Relaxed structures from a DFT study of these cases:
- the reaction O-H* + SiMe3(NMe2) → O-SiMe3* + HNMe2 (SiMe3(NMe2) = (dimethylamino)trimethylsilane) on a disordered RuO2 layer on Ru(0001), with 3.8 OH per nm² (a model of ruthenium's native oxide)
- the reaction SiMe3(NMe2) → C5H14NSi* + H* (by C-H scission; SiMe3(NMe2) = (dimethylamino)trimethylsilane) on a disordered RuO2 layer on Ru(0001), with 3.8 OH per nm² (a model of ruthenium's native oxide)
- (dimethylamino)trimethylsilane adsorbed on a disordered RuO2 layer on Ru(0001), with 3.8 OH per nm² (a model of ruthenium's native oxide)
- the reaction SiMe3(NMe2) → SiC5H15N(H)* (in which the surface's O-H bond parts, with what it took from the surface in brackets; SiMe3(NMe2) = (dimethylamino)trimethylsilane) on a disordered RuO2 layer on Ru(0001), with 3.8 OH per nm² (a model of ruthenium's native oxide)

They can include metastable forms and reference structures, such as a clean host or a free molecule. Learned potentials proposed many of the starting structures, and made any amorphous part.

A slab (C5H21NO35Ru91Si, net moment 5.5 μB), relaxed in r2SCAN+rVV10 with the first 25 atoms held:
154
Lattice="13.485 0 0 -6.7425 11.6784 0 0 0 30" pbc="T T F"
Ru 1.348 0.779 6
Ru 4.045 0.779 6
Ru 6.742 0.779 6
Ru 9.44 0.779 6
Ru 12.136 0.779 6
Ru 0 3.114 6
Ru 2.697 3.114 6
Ru 5.394 3.114 6
Ru 8.091 3.114 6
Ru 10.788 3.114 6
Ru -1.348 5.45 6
Ru 1.348 5.45 6
Ru 4.045 5.45 6
Ru 6.742 5.45 6
Ru 9.44 5.45 6
Ru -2.697 7.786 6
Ru 0 7.786 6
Ru 2.697 7.786 6
Ru 5.394 7.786 6
Ru 8.091 7.786 6
Ru -4.045 10.121 6
Ru -1.348 10.121 6
Ru 1.348 10.121 6
Ru 4.045 10.121 6
Ru 6.742 10.121 6
Ru 5.388 1.562 8.028
Ru 1.344 3.898 8.033
Ru 9.421 3.872 8.027
Ru -2.676 6.222 8.025
Ru -0.023 6.239 8.038
Ru 2.723 6.235 8.047
Ru 8.084 6.243 8.031
Ru -4.042 8.546 8.041
Ru -1.351 8.567 8.046
Ru 1.349 8.567 8.035
Ru 6.745 8.555 8.013
Ru -5.371 10.919 8.032
Ru -2.706 10.892 8.037
Ru 0.014 1.539 8.069
Ru 10.774 1.54 8.077
Ru 2.67 1.566 8.075
Ru 8.1 1.553 8.086
Ru -1.359 3.894 8.062
Ru 4.041 3.898 8.058
Ru 6.751 3.869 8.052
Ru 5.395 6.22 8.053
Ru 4.071 8.596 8.065
Ru -0.003 10.896 8.06
Ru 2.712 10.885 8.099
Ru 5.39 10.912 8.062
Ru 9.435 5.419 10.018
Ru 1.339 5.528 10.031
Ru 6.823 10.242 10.038
Ru 6.676 0.75 10.11
Ru 4.042 0.873 10.11
Ru 5.391 3.088 10.117
Ru 10.74 3.091 10.064
Ru -0.025 3.187 10.081
Ru 6.759 5.406 10.077
Ru 4.085 5.468 10.146
Ru -2.697 7.726 10.088
Ru 5.418 7.711 10.134
Ru -0.023 7.797 10.111
Ru 2.767 7.794 10.092
Ru 8.159 7.782 10.123
Ru 1.247 10.027 10.143
Ru -3.98 10.056 10.106
Ru -1.304 10.126 10.145
Ru 1.309 0.833 10.25
Ru 12.168 0.811 10.153
Ru 9.432 0.856 10.237
Ru 8.113 3.026 10.199
Ru 2.615 3.174 10.152
Ru -1.315 5.433 10.191
Ru 4.247 10.069 10.276
O 2.599 10.751 11.395
O -0.615 4.196 11.817
O -2.757 9.825 11.838
O 9.487 5.05 11.919
O 6.53 0.543 12.026
O 4.019 1.327 11.987
O 8.98 2.131 11.954
O 6.698 5.106 12.042
O 1.15 6.067 11.99
O 2.278 3.464 12.12
O 5.613 7.497 12.066
O 8.437 7.643 12.145
O 2.948 7.942 12.072
O 11.974 1.155 12.162
Ru 6.826 8.967 12.237
O 5.117 10.034 12.227
O 1.35 1.06 12.268
Ru 6.594 11.396 12.328
Ru -3.879 11.511 12.341
Ru 4.161 3.265 12.38
O 4.099 5.312 12.365
Ru -3.027 7.967 12.646
Ru 7.036 2.332 12.677
Ru -2.185 5.426 12.733
Ru -0.319 7.461 12.67
Ru 1.659 9.351 12.657
Ru -0.841 10.386 12.76
O -5.355 10.262 12.888
Ru 8.14 5.808 13.122
Ru 0.863 4.533 13.169
Ru 2.614 6.442 13.254
Ru 5.698 6.087 13.44
O 5.413 2.681 13.613
O 10.998 3.697 13.588
O -1.468 8.659 13.608
O 7.961 3.908 13.694
Ru 12.154 2.066 13.812
O -0.564 5.807 13.792
O -3.467 6.439 13.806
O 1.244 7.827 13.825
O 0.734 10.542 13.784
O -2.422 11.261 13.862
H 4.604 0.485 14.085
Ru 9.411 2.684 14.105
H 7.884 0.516 14.199
O 0.161 3.029 14.159
O 13.055 0.278 14.337
O 7.786 1.485 14.362
O 7.176 6.909 14.357
O 4.198 7.057 14.44
O 2.266 4.918 14.619
H 5.579 3.972 14.676
H 5.6 11.444 14.746
O 10.788 1.507 14.873
O 5.492 4.908 14.94
H 4.154 6.559 15.271
H 1.812 5.243 15.408
H 10.002 5.25 15.728
H 7.717 4.607 15.838
H 2.68 11.516 16.026
H -2.177 4.112 16.106
N 9.349 3.282 16.174
H 7.257 2.979 16.346
C 10.295 4.415 16.364
C 7.98 3.78 16.491
H 7.916 0.422 16.741
H 12.245 1.613 16.835
C 8.988 0.306 16.908
Si 9.786 1.918 17.37
H 10.269 4.744 17.409
H 7.948 4.127 17.524
C 11.621 1.834 17.698
H 2.37 11.301 17.754
H -1.505 2.755 18.163
H 11.774 1.035 18.431
H 7.956 2.363 19.038
C 9.044 2.432 19.015
H 9.33 3.439 19.328
H 9.431 1.742 19.77

A slab (C5H21NO35Ru91Si, net moment 4.5 μB), relaxed in r2SCAN+rVV10 with the first 25 atoms held:
154
Lattice="13.485 0 0 -6.7425 11.6784 0 0 0 30" pbc="T T F"
Ru 1.348 0.779 6
Ru 4.045 0.779 6
Ru 6.742 0.779 6
Ru 9.44 0.779 6
Ru 12.136 0.779 6
Ru 0 3.114 6
Ru 2.697 3.114 6
Ru 5.394 3.114 6
Ru 8.091 3.114 6
Ru 10.788 3.114 6
Ru -1.348 5.45 6
Ru 1.348 5.45 6
Ru 4.045 5.45 6
Ru 6.742 5.45 6
Ru 9.44 5.45 6
Ru -2.697 7.786 6
Ru 0 7.786 6
Ru 2.697 7.786 6
Ru 5.394 7.786 6
Ru 8.091 7.786 6
Ru -4.045 10.121 6
Ru -1.348 10.121 6
Ru 1.348 10.121 6
Ru 4.045 10.121 6
Ru 6.742 10.121 6
Ru 5.386 1.558 8.027
Ru -1.349 3.904 8.044
Ru 1.335 3.903 8.022
Ru 4.032 3.905 8.036
Ru 9.43 3.886 8.012
Ru -2.685 6.224 8.031
Ru -0.023 6.247 8.042
Ru -4.042 8.548 8.042
Ru -1.347 8.571 8.048
Ru 1.353 8.57 8.038
Ru 6.745 8.557 8.022
Ru -5.376 10.919 8.034
Ru -2.703 10.894 8.038
Ru 0.009 1.539 8.079
Ru 10.799 1.539 8.051
Ru 2.668 1.565 8.072
Ru 8.096 1.551 8.065
Ru 6.746 3.886 8.055
Ru 2.727 6.239 8.054
Ru 5.409 6.212 8.08
Ru 8.077 6.236 8.062
Ru 4.076 8.591 8.068
Ru -0.002 10.892 8.059
Ru 2.71 10.869 8.081
Ru 5.394 10.92 8.062
Ru 10.715 3.058 10.047
Ru 1.34 5.53 10.032
Ru 6.682 0.759 10.105
Ru 4.035 0.886 10.112
Ru 5.419 3.079 10.097
Ru -0.043 3.197 10.074
Ru 2.594 3.178 10.115
Ru 6.773 5.364 10.15
Ru 9.436 5.426 10.058
Ru -2.691 7.743 10.089
Ru 5.437 7.71 10.149
Ru -0.018 7.802 10.115
Ru 2.775 7.799 10.099
Ru 8.168 7.781 10.133
Ru 1.25 10.039 10.147
Ru -3.994 10.074 10.104
Ru 6.822 10.261 10.056
Ru 1.322 0.834 10.248
Ru 9.456 0.832 10.153
Ru 12.186 0.841 10.213
Ru 8.123 3.048 10.157
Ru -1.312 5.446 10.19
Ru 4.1 5.462 10.166
Ru -1.302 10.134 10.159
Ru 4.25 10.069 10.285
O 2.602 10.781 11.386
O 9.479 2.349 11.61
O -0.648 4.288 11.777
O -2.741 9.891 11.82
O 6.52 0.697 12.037
O 3.974 1.368 11.987
O 9.495 5.099 11.993
O 1.188 6.101 12
O 2.236 3.524 12.088
O 5.688 7.442 12.058
O 8.459 7.671 12.138
O 2.98 8.005 12.069
O 12.015 1.222 12.172
Ru 6.837 8.966 12.247
O 5.099 10.024 12.229
O 1.325 1.081 12.271
Ru 4.116 3.321 12.345
O 6.822 4.85 12.306
Ru -3.91 11.541 12.337
Ru 6.655 2.628 12.426
O 4.151 5.336 12.405
Ru 6.538 11.44 12.351
Ru -2.991 8.047 12.63
Ru -0.273 7.504 12.671
Ru 1.671 9.409 12.664
Ru -2.159 5.503 12.754
Ru -0.828 10.495 12.76
O -5.398 10.312 12.91
Ru 0.845 4.537 13.138
Ru 2.669 6.497 13.248
Ru 8.229 5.892 13.273
Ru 9.174 2.936 13.533
Ru 5.768 6.057 13.51
O 10.967 3.75 13.562
O -1.42 8.741 13.567
O 5.233 2.85 13.7
O -0.529 5.857 13.802
O -3.406 6.574 13.841
O 1.292 7.869 13.821
O 0.75 10.634 13.756
H 7.753 0.872 13.921
O 0.136 3.041 13.918
O -2.442 11.308 13.862
Ru 12.012 2.104 14.04
H 4.553 0.534 14.106
O 7.593 1.831 14.068
O 10.19 1.549 14.278
O 7.141 7.106 14.33
O 12.813 0.237 14.377
O 4.261 7.055 14.448
O 8.401 4.351 14.473
O 2.271 4.928 14.58
H 5.36 11.319 14.647
O 5.651 4.923 15.04
H 6.402 4.309 15.087
H 4.203 6.622 15.313
H 1.836 5.269 15.372
H -0.883 4.588 15.796
H 3.564 11.322 15.765
H 0.659 2.745 16.035
H 10.862 4.341 15.951
H 8.543 2.164 16.224
N -1.448 2.577 16.15
C -1.653 4.039 16.34
H 0.082 1.162 16.56
C -0.084 2.234 16.645
C 4.032 11.51 16.733
H 5.021 11.047 16.766
C 9.11 2.408 17.119
Si 10.8 1.64 17.172
H 9.121 3.493 17.231
H -1.587 4.294 17.402
H 3.424 11.004 17.488
H 0.027 2.548 17.684
H 8.56 2.004 17.976
C 11.404 1.774 18.942
H 12.308 1.194 19.133
H 11.581 2.801 19.266
H 10.617 1.37 19.585

A slab (C5H21NO35Ru91Si, net moment 4.5 μB), relaxed in r2SCAN+rVV10 with the first 25 atoms held:
154
Lattice="13.485 0 0 -6.7425 11.6784 0 0 0 30" pbc="T T F"
Ru 1.348 0.779 6
Ru 4.045 0.779 6
Ru 6.742 0.779 6
Ru 9.44 0.779 6
Ru 12.136 0.779 6
Ru 0 3.114 6
Ru 2.697 3.114 6
Ru 5.394 3.114 6
Ru 8.091 3.114 6
Ru 10.788 3.114 6
Ru -1.348 5.45 6
Ru 1.348 5.45 6
Ru 4.045 5.45 6
Ru 6.742 5.45 6
Ru 9.44 5.45 6
Ru -2.697 7.786 6
Ru 0 7.786 6
Ru 2.697 7.786 6
Ru 5.394 7.786 6
Ru 8.091 7.786 6
Ru -4.045 10.121 6
Ru -1.348 10.121 6
Ru 1.348 10.121 6
Ru 4.045 10.121 6
Ru 6.742 10.121 6
Ru 5.387 1.56 8.035
Ru 1.336 3.9 8.028
Ru 4.034 3.901 8.042
Ru 9.432 3.878 8.015
Ru -2.68 6.223 8.022
Ru -0.018 6.244 8.035
Ru -4.047 8.543 8.033
Ru -1.342 8.571 8.05
Ru 1.354 8.567 8.037
Ru 6.744 8.559 8.017
Ru -5.388 10.921 8.028
Ru -2.698 10.889 8.035
Ru 0.001 1.544 8.069
Ru 8.1 1.544 8.064
Ru 10.782 1.542 8.076
Ru 2.669 1.568 8.068
Ru -1.361 3.896 8.059
Ru 6.745 3.882 8.061
Ru 2.73 6.235 8.056
Ru 5.411 6.207 8.076
Ru 8.074 6.234 8.055
Ru 4.073 8.59 8.067
Ru 0 10.892 8.06
Ru 2.713 10.888 8.104
Ru 5.394 10.911 8.071
Ru 9.442 5.419 10.038
Ru 1.345 5.528 10.034
Ru 6.684 0.753 10.113
Ru 4.031 0.871 10.095
Ru 8.085 3.049 10.111
Ru 5.397 3.089 10.109
Ru 10.741 3.093 10.061
Ru -0.033 3.188 10.079
Ru 2.598 3.168 10.14
Ru 6.777 5.36 10.149
Ru -2.688 7.736 10.071
Ru 5.43 7.694 10.146
Ru -0.016 7.797 10.121
Ru 2.776 7.792 10.098
Ru 8.167 7.775 10.124
Ru -4.01 10.071 10.078
Ru 6.829 10.255 10.065
Ru 1.322 0.823 10.188
Ru 9.434 0.85 10.204
Ru 12.167 0.809 10.183
Ru -1.308 5.442 10.174
Ru 4.105 5.453 10.164
Ru 1.249 10.024 10.154
Ru -1.308 10.118 10.165
Ru 4.261 10.05 10.291
O 2.612 10.761 11.393
O -2.792 9.814 11.735
O -0.579 4.273 11.782
O 6.56 0.6 12.048
O 3.995 1.326 11.963
O 8.879 2.181 11.956
O 9.523 5.112 11.959
O 1.195 6.09 12.009
O 5.702 7.391 12.049
O 2.242 3.472 12.111
O 8.475 7.639 12.121
O 2.981 7.962 12.067
O 11.93 1.09 12.211
Ru 6.845 8.914 12.242
O 5.108 9.958 12.241
O 1.362 0.968 12.252
Ru 4.115 3.275 12.345
O 6.893 4.807 12.29
O 4.165 5.295 12.415
Ru 6.566 11.346 12.386
Ru -3.846 11.482 12.393
Ru 6.856 2.501 12.461
Ru -2.974 8.008 12.616
Ru -2.13 5.495 12.728
Ru -0.257 7.488 12.677
Ru 1.688 9.38 12.68
Ru -0.844 10.521 12.835
O -5.361 10.234 12.929
Ru 0.868 4.551 13.167
O 11.007 3.662 13.308
Ru 8.269 5.863 13.259
Ru 2.674 6.457 13.258
Ru 5.804 5.997 13.493
O 5.343 2.779 13.557
O -1.431 8.72 13.575
O -2.429 11.206 13.739
Ru 12.078 2.082 13.818
Ru 9.318 2.783 13.775
O -0.53 5.832 13.814
O -3.378 6.536 13.842
O 1.3 7.841 13.837
O 0.755 10.591 13.797
H 7.735 0.785 14.101
O 0.131 3.013 14.055
O 7.645 1.751 14.238
O 7.159 7.059 14.333
O 12.913 0.263 14.423
O 8.447 4.29 14.359
O 4.289 6.986 14.441
O 2.263 4.94 14.639
H 3.04 1.626 14.751
H 5.443 11.405 14.765
O 10.553 1.911 14.889
H 6.416 4.191 15.017
O 5.69 4.835 15.01
H -3.018 10.487 15.035
H 4.228 6.539 15.298
H 1.512 1.056 15.442
H 1.791 5.309 15.397
H -4.689 8.795 15.423
H -5.386 10.418 15.586
C 2.508 1.432 15.685
H 5.727 0.693 15.767
C -4.685 9.707 16.022
N -3.318 10.293 16.036
H -2.444 8.372 16.072
H 2.376 2.401 16.176
H -1.325 9.702 16.411
C -2.331 9.327 16.586
Si 3.513 0.329 16.774
C 5.305 0.79 16.77
H 5.393 1.847 17.038
H -4.98 9.464 17.043
H 5.914 0.216 17.471
H -2.505 9.196 17.654
C 2.799 0.158 18.485
H -5.013 11.619 18.463
H 2.926 1.106 19.013
H -3.446 11.068 19.079

A slab (C5H21NO35Ru91Si, net moment 3.9 μB), relaxed in r2SCAN+rVV10 with the first 25 atoms held:
154
Lattice="13.485 0 0 -6.7425 11.6784 0 0 0 30" pbc="T T F"
Ru 1.348 0.779 6
Ru 4.045 0.779 6
Ru 6.742 0.779 6
Ru 9.44 0.779 6
Ru 12.136 0.779 6
Ru 0 3.114 6
Ru 2.697 3.114 6
Ru 5.394 3.114 6
Ru 8.091 3.114 6
Ru 10.788 3.114 6
Ru -1.348 5.45 6
Ru 1.348 5.45 6
Ru 4.045 5.45 6
Ru 6.742 5.45 6
Ru 9.44 5.45 6
Ru -2.697 7.786 6
Ru 0 7.786 6
Ru 2.697 7.786 6
Ru 5.394 7.786 6
Ru 8.091 7.786 6
Ru -4.045 10.121 6
Ru -1.348 10.121 6
Ru 1.348 10.121 6
Ru 4.045 10.121 6
Ru 6.742 10.121 6
Ru 5.387 1.561 8.03
Ru 1.338 3.899 8.025
Ru 4.036 3.901 8.04
Ru 9.432 3.88 8.014
Ru -2.681 6.225 8.022
Ru -0.018 6.244 8.035
Ru -4.043 8.545 8.04
Ru 1.353 8.568 8.035
Ru 6.744 8.558 8.016
Ru -5.373 10.916 8.039
Ru -2.7 10.889 8.039
Ru 0.006 1.538 8.069
Ru 8.098 1.548 8.067
Ru 10.782 1.544 8.072
Ru 2.666 1.565 8.072
Ru -1.36 3.896 8.057
Ru 6.745 3.882 8.063
Ru 2.73 6.235 8.051
Ru 5.411 6.208 8.074
Ru 8.074 6.237 8.055
Ru -1.346 8.57 8.05
Ru 4.073 8.591 8.065
Ru -0.001 10.894 8.06
Ru 2.714 10.888 8.103
Ru 5.393 10.914 8.069
Ru 9.438 5.42 10.037
Ru 1.345 5.528 10.029
Ru 6.684 0.755 10.114
Ru 4.034 0.871 10.1
Ru 5.385 3.088 10.108
Ru 8.095 3.059 10.114
Ru 10.742 3.093 10.057
Ru -0.032 3.189 10.075
Ru 2.604 3.169 10.134
Ru 6.774 5.36 10.15
Ru -2.688 7.74 10.087
Ru 5.43 7.697 10.143
Ru -0.016 7.797 10.112
Ru 2.775 7.793 10.094
Ru 8.167 7.782 10.127
Ru 1.25 10.028 10.148
Ru -3.992 10.067 10.104
Ru 6.823 10.252 10.063
Ru 1.309 0.829 10.224
Ru 12.166 0.811 10.182
Ru 9.433 0.851 10.202
Ru -1.302 5.44 10.168
Ru 4.102 5.455 10.158
Ru -1.3 10.125 10.158
Ru 4.256 10.051 10.283
O 2.61 10.77 11.386
O -0.599 4.281 11.768
O -2.704 9.894 11.822
O 6.578 0.573 12.04
O 3.988 1.308 11.975
O 8.879 2.192 11.954
O 9.503 5.122 11.957
O 1.199 6.097 11.994
O 5.705 7.385 12.041
O 2.242 3.474 12.099
O 8.46 7.663 12.125
O 2.983 7.968 12.059
O 11.894 1.117 12.202
Ru 6.822 8.927 12.245
O 5.08 9.961 12.237
O 1.296 1.021 12.256
Ru 4.114 3.269 12.343
O 6.885 4.796 12.294
Ru -3.917 11.505 12.344
O 4.165 5.286 12.387
Ru 6.526 11.365 12.376
Ru 6.853 2.475 12.459
Ru -2.988 8.048 12.629
Ru -2.151 5.517 12.71
Ru -0.264 7.497 12.675
Ru 1.697 9.378 12.67
Ru -0.797 10.447 12.793
O -5.401 10.262 12.914
Ru 0.864 4.556 13.141
O 10.997 3.694 13.318
Ru 8.248 5.874 13.256
Ru 2.686 6.45 13.253
Ru 5.786 5.993 13.489
O 5.329 2.737 13.56
O -1.422 8.708 13.592
Ru 12.069 2.107 13.812
Ru 9.314 2.797 13.776
O -0.534 5.838 13.783
O -3.391 6.554 13.819
O 1.311 7.832 13.821
O 0.774 10.564 13.81
O -2.44 11.268 13.865
O 0.123 3.025 14.044
H 4.549 0.49 14.129
H 7.744 0.776 14.112
O 7.648 1.744 14.233
O 8.43 4.299 14.348
O 4.264 6.996 14.344
O 7.127 7.066 14.323
O 12.903 0.308 14.376
O 2.305 4.884 14.567
H 5.462 11.443 14.769
O 10.545 1.924 14.886
H 4.002 9.563 14.901
H 6.403 4.151 14.959
O 5.69 4.811 14.985
H 1.916 5.187 15.397
H 4.197 7.044 15.397
C 4.108 9.968 15.913
H 3.61 10.941 15.964
H 1.292 8.101 16.07
H 5.174 10.112 16.115
H 6.128 8.064 16.737
H 6.074 6.306 16.797
N 4.19 7.234 16.916
H 3.958 5.15 17.003
C 1.562 8.599 17.004
H 1.092 9.586 16.978
C 5.634 7.215 17.211
Si 3.398 8.808 17.195
H 2.47 6.081 17.316
C 3.548 6.044 17.483
H 1.12 8.051 17.839
H 5.82 7.248 18.291
H 3.717 5.967 18.564
C 3.812 9.432 18.905
H 4.882 9.613 19.028
H 3.295 10.376 19.098
H 3.499 8.725 19.678

A slab (C5H21NO35Ru91Si, net moment 4.2 μB), relaxed in r2SCAN+rVV10 with the first 25 atoms held:
154
Lattice="13.485 0 0 -6.7425 11.6784 0 0 0 30" pbc="T T F"
Ru 1.348 0.779 6
Ru 4.045 0.779 6
Ru 6.742 0.779 6
Ru 9.44 0.779 6
Ru 12.136 0.779 6
Ru 0 3.114 6
Ru 2.697 3.114 6
Ru 5.394 3.114 6
Ru 8.091 3.114 6
Ru 10.788 3.114 6
Ru -1.348 5.45 6
Ru 1.348 5.45 6
Ru 4.045 5.45 6
Ru 6.742 5.45 6
Ru 9.44 5.45 6
Ru -2.697 7.786 6
Ru 0 7.786 6
Ru 2.697 7.786 6
Ru 5.394 7.786 6
Ru 8.091 7.786 6
Ru -4.045 10.121 6
Ru -1.348 10.121 6
Ru 1.348 10.121 6
Ru 4.045 10.121 6
Ru 6.742 10.121 6
Ru 5.386 1.558 8.027
Ru -1.349 3.904 8.044
Ru 1.335 3.903 8.022
Ru 4.033 3.905 8.036
Ru 9.43 3.887 8.012
Ru -2.686 6.224 8.033
Ru -0.024 6.246 8.041
Ru -4.042 8.548 8.044
Ru -1.348 8.57 8.047
Ru 1.352 8.57 8.037
Ru 6.745 8.557 8.023
Ru -5.376 10.92 8.034
Ru -2.704 10.894 8.038
Ru 0.01 1.539 8.081
Ru 10.799 1.539 8.05
Ru 2.666 1.564 8.071
Ru 8.095 1.552 8.066
Ru 6.748 3.886 8.056
Ru 2.726 6.238 8.052
Ru 5.409 6.212 8.08
Ru 8.076 6.236 8.064
Ru 4.076 8.592 8.066
Ru -0.002 10.892 8.059
Ru 2.71 10.869 8.081
Ru 5.393 10.92 8.062
Ru 10.715 3.058 10.046
Ru 1.339 5.53 10.031
Ru 6.681 0.758 10.105
Ru 4.035 0.885 10.111
Ru 5.419 3.077 10.096
Ru -0.043 3.199 10.076
Ru 2.591 3.177 10.114
Ru 9.435 5.424 10.061
Ru -2.692 7.742 10.091
Ru 5.438 7.713 10.148
Ru -0.02 7.802 10.113
Ru 2.774 7.8 10.093
Ru 8.167 7.781 10.137
Ru 1.251 10.039 10.145
Ru -3.991 10.074 10.106
Ru 6.82 10.258 10.053
Ru 9.456 0.831 10.153
Ru 12.185 0.845 10.209
Ru 8.124 3.05 10.16
Ru -1.312 5.445 10.194
Ru 6.771 5.364 10.153
Ru 4.1 5.462 10.165
Ru -1.303 10.134 10.156
Ru 1.321 0.835 10.261
Ru 4.249 10.072 10.281
O 2.601 10.783 11.385
O 9.484 2.348 11.609
O -0.65 4.284 11.786
O -2.752 9.887 11.826
O 6.505 0.691 12.032
O 3.975 1.371 11.985
O 9.488 5.09 11.998
O 1.19 6.098 11.995
O 2.239 3.52 12.088
O 5.702 7.438 12.056
O 8.454 7.668 12.144
O 2.977 8.019 12.061
O 12.036 1.244 12.17
Ru 6.841 8.973 12.247
O 5.105 10.032 12.225
O 1.329 1.093 12.284
Ru 4.126 3.321 12.334
O 6.816 4.844 12.314
Ru -3.909 11.545 12.343
Ru 6.544 11.451 12.346
Ru 6.654 2.624 12.424
O 4.155 5.342 12.388
Ru -2.995 8.039 12.632
Ru -0.275 7.5 12.671
Ru 1.662 9.413 12.662
Ru -2.161 5.495 12.755
Ru -0.838 10.492 12.758
O -5.397 10.318 12.911
Ru 0.854 4.534 13.135
Ru 2.678 6.505 13.231
Ru 8.224 5.882 13.282
Ru 9.173 2.918 13.533
Ru 5.763 6.072 13.517
O 10.969 3.747 13.583
O -1.424 8.736 13.567
O 5.225 2.831 13.726
O -0.531 5.854 13.799
O -3.407 6.564 13.842
O 1.293 7.869 13.814
O 0.74 10.635 13.754
H 7.753 0.855 13.912
O -2.442 11.313 13.865
O 0.137 3.06 13.957
H 4.559 0.542 14.101
O 7.595 1.816 14.053
Ru 12.022 2.104 14.053
O 10.202 1.525 14.246
O 12.77 0.202 14.368
O 4.263 7.117 14.419
O 7.157 7.077 14.357
O 8.397 4.324 14.452
O 2.347 4.895 14.515
H 5.272 11.306 14.558
H 5.698 4.047 14.879
O 5.569 4.992 15.076
H 4.206 6.685 15.285
H 1.963 5.178 15.354
H 2.028 2.467 15.457
H 1.132 0.984 15.775
H 0.043 5.204 15.912
H -2.312 4.431 15.984
C 1.492 1.912 16.227
N 11.952 2.46 16.198
H 9.957 3.172 16.244
H 10.584 0.849 16.316
C 10.952 3.514 16.524
H 12.262 0.431 16.748
C 11.485 1.191 16.824
C 0.266 4.757 16.883
H 2.196 1.651 17.022
Si 0.096 2.901 16.957
H 1.282 5.027 17.194
H 10.952 3.71 17.602
H -0.404 5.224 17.608
H 11.252 1.361 17.877
C -0.033 2.474 18.775
H -0.017 1.4 18.965
H -0.913 2.898 19.264
H 0.845 2.902 19.269

A slab (C5H21NO35Ru91Si, net moment 4.5 μB), relaxed in r2SCAN+rVV10 with the first 25 atoms held:
154
Lattice="13.485 0 0 -6.7425 11.6784 0 0 0 30" pbc="T T F"
Ru 1.348 0.779 6
Ru 4.045 0.779 6
Ru 6.742 0.779 6
Ru 9.44 0.779 6
Ru 12.136 0.779 6
Ru 0 3.114 6
Ru 2.697 3.114 6
Ru 5.394 3.114 6
Ru 8.091 3.114 6
Ru 10.788 3.114 6
Ru -1.348 5.45 6
Ru 1.348 5.45 6
Ru 4.045 5.45 6
Ru 6.742 5.45 6
Ru 9.44 5.45 6
Ru -2.697 7.786 6
Ru 0 7.786 6
Ru 2.697 7.786 6
Ru 5.394 7.786 6
Ru 8.091 7.786 6
Ru -4.045 10.121 6
Ru -1.348 10.121 6
Ru 1.348 10.121 6
Ru 4.045 10.121 6
Ru 6.742 10.121 6
Ru 5.387 1.56 8.035
Ru 1.336 3.901 8.027
Ru 4.035 3.9 8.04
Ru 9.432 3.878 8.015
Ru -2.68 6.224 8.023
Ru -0.018 6.244 8.034
Ru -4.046 8.543 8.037
Ru 1.354 8.567 8.036
Ru 6.744 8.559 8.017
Ru -5.387 10.921 8.028
Ru -2.697 10.888 8.036
Ru 0.001 1.543 8.07
Ru 8.1 1.544 8.064
Ru 10.782 1.542 8.077
Ru 2.669 1.568 8.066
Ru -1.362 3.895 8.059
Ru 6.746 3.882 8.06
Ru 2.731 6.234 8.055
Ru 5.411 6.207 8.076
Ru 8.074 6.235 8.055
Ru -1.343 8.57 8.051
Ru 4.074 8.59 8.067
Ru 0 10.89 8.06
Ru 2.714 10.889 8.104
Ru 5.394 10.912 8.071
Ru 9.443 5.42 10.038
Ru 1.346 5.528 10.033
Ru 6.685 0.753 10.111
Ru 4.028 0.872 10.092
Ru 8.083 3.047 10.112
Ru 5.407 3.087 10.108
Ru 10.741 3.093 10.062
Ru -0.034 3.189 10.078
Ru 2.592 3.166 10.139
Ru 6.776 5.36 10.148
Ru -2.688 7.736 10.077
Ru 5.431 7.695 10.146
Ru -0.015 7.796 10.119
Ru 2.776 7.791 10.097
Ru 8.167 7.775 10.126
Ru -4.008 10.072 10.08
Ru 6.829 10.254 10.064
Ru 1.326 0.821 10.188
Ru 12.167 0.809 10.186
Ru 9.433 0.85 10.205
Ru -1.308 5.44 10.173
Ru 4.104 5.452 10.164
Ru 1.25 10.023 10.154
Ru -1.308 10.118 10.167
Ru 4.261 10.05 10.291
O 2.612 10.762 11.392
O -2.795 9.822 11.745
O -0.578 4.27 11.783
O 6.559 0.607 12.046
O 3.987 1.33 11.957
O 8.875 2.18 11.961
O 9.519 5.11 11.956
O 1.196 6.092 12.006
O 2.236 3.474 12.11
O 5.699 7.394 12.05
O 8.474 7.643 12.122
O 2.978 7.963 12.065
O 11.934 1.095 12.214
Ru 6.845 8.917 12.242
O 5.108 9.961 12.24
O 1.363 0.97 12.255
Ru 4.109 3.284 12.328
O 6.891 4.808 12.289
O 4.161 5.299 12.412
Ru 6.566 11.348 12.384
Ru -3.842 11.483 12.414
Ru 6.854 2.508 12.462
Ru -2.974 8.013 12.622
Ru -2.135 5.494 12.723
Ru -0.258 7.489 12.67
Ru 1.684 9.381 12.678
Ru -0.846 10.531 12.835
O -5.366 10.238 12.923
Ru 0.863 4.556 13.165
O 10.999 3.664 13.313
Ru 8.266 5.867 13.257
Ru 2.671 6.461 13.257
Ru 5.803 5.998 13.489
O 5.326 2.769 13.55
O -1.425 8.723 13.566
O -2.421 11.223 13.742
Ru 12.073 2.086 13.82
Ru 9.309 2.784 13.777
O -0.535 5.835 13.808
O -3.379 6.532 13.833
O 1.294 7.843 13.833
O 0.758 10.6 13.792
H 7.723 0.786 14.107
O 0.132 3.014 14.06
O 7.632 1.752 14.249
O 7.153 7.057 14.329
O 12.937 0.284 14.42
O 8.44 4.295 14.364
O 4.29 6.992 14.434
O 2.263 4.943 14.644
H 5.492 11.411 14.788
O 10.545 1.905 14.884
H 4.187 0.69 14.997
H 1.839 0.943 15.044
H 2.644 2.53 14.957
H 6.513 4.262 15.024
O 5.716 4.818 15.003
H -4.088 9.737 15.127
H 4.23 6.574 15.305
H 1.787 5.319 15.397
C 2.474 1.649 15.576
N 3.786 1.023 15.906
H 4.736 2.913 15.874
H -1.152 10.029 15.868
H -5.368 10.553 16.024
C -4.397 10.064 16.121
H 1.976 1.959 16.496
C 4.71 2.025 16.504
H 5.712 1.605 16.56
H -4.535 9.168 16.732
C -1.42 10.356 16.874
Si -3.103 11.129 16.904
H -0.634 11.016 17.246
H 4.354 2.288 17.5
H -1.43 9.468 17.512
C 3.138 0.004 18.61
H 2.233 0.614 18.601
H 3.924 0.558 19.124
H -3.823 10.795 19.21
